Relaxed crystal structures

Rb4SBr2 (I41/amd), relaxed in r2SCAN+rVV10:
{"group": "I4_1/amd", "origin": 2, "cell": {"a": 10.431, "c": 10.162}, "sites": [["Rb", "16h", 0, 0.0626, 0.17], ["S", "4a", 0, 0.75, 0.125], ["Br", "8d", 0, 0, 0.5]]}

K4SCl2 (I41/amd), relaxed in r2SCAN+rVV10:
{"group": "I4_1/amd", "origin": 2, "cell": {"a": 9.716, "c": 9.47}, "sites": [["K", "16h", 0, 0.0663, 0.178], ["S", "4a", 0, 0.75, 0.125], ["Cl", "8d", 0, 0, 0.5]]}

Cs4SCl2 (I41/amd), relaxed in r2SCAN+rVV10:
{"group": "I4_1/amd", "origin": 2, "cell": {"a": 10.726, "c": 10.419}, "sites": [["Cs", "16h", 0, 0.0652, 0.1763], ["S", "4a", 0, 0.75, 0.125], ["Cl", "8d", 0, 0, 0.5]]}

K4SeBr2 (I41/amd), relaxed in r2SCAN+rVV10:
{"group": "I4_1/amd", "origin": 2, "cell": {"a": 10.14, "c": 9.879}, "sites": [["K", "16h", 0, 0.0655, 0.1755], ["Se", "4a", 0, 0.75, 0.125], ["Br", "8d", 0, 0, 0.5]]}

Cs4SeBr2 (I41/amd), relaxed in r2SCAN+rVV10:
{"group": "I4_1/amd", "origin": 2, "cell": {"a": 11.153, "c": 10.784}, "sites": [["Cs", "16h", 0, 0.0659, 0.1729], ["Se", "4a", 0, 0.75, 0.125], ["Br", "8d", 0, 0, 0.5]]}

Cs4SBr2 (I41/amd), relaxed in r2SCAN+rVV10:
{"group": "I4_1/amd", "origin": 2, "cell": {"a": 10.953, "c": 10.691}, "sites": [["Cs", "16h", 0, 0.0619, 0.1695], ["S", "4a", 0, 0.75, 0.125], ["Br", "8d", 0, 0, 0.5]]}

Rb4SeBr2 (I41/amd), relaxed in r2SCAN+rVV10:
{"group": "I4_1/amd", "origin": 2, "cell": {"a": 10.616, "c": 10.289}, "sites": [["Rb", "16h", 0, 0.0661, 0.1745], ["Se", "4a", 0, 0.75, 0.125], ["Br", "8d", 0, 0, 0.5]]}

Rb4SCl2 (I41/amd), relaxed in r2SCAN+rVV10:
{"group": "I4_1/amd", "origin": 2, "cell": {"a": 10.192, "c": 9.898}, "sites": [["Rb", "16h", 0, 0.0665, 0.177], ["S", "4a", 0, 0.75, 0.125], ["Cl", "8d", 0, 0, 0.5]]}

K4SeCl2 (I41/amd), relaxed in r2SCAN+rVV10:
{"group": "I4_1/amd", "origin": 2, "cell": {"a": 9.885, "c": 9.617}, "sites": [["K", "16h", 0, 0.069, 0.1832], ["Se", "4a", 0, 0.75, 0.125], ["Cl", "8d", 0, 0, 0.5]]}

Cs4SeCl2 (I41/amd), relaxed in r2SCAN+rVV10:
{"group": "I4_1/amd", "origin": 2, "cell": {"a": 10.92, "c": 10.545}, "sites": [["Cs", "16h", 0, 0.0688, 0.1808], ["Se", "4a", 0, 0.75, 0.125], ["Cl", "8d", 0, 0, 0.5]]}
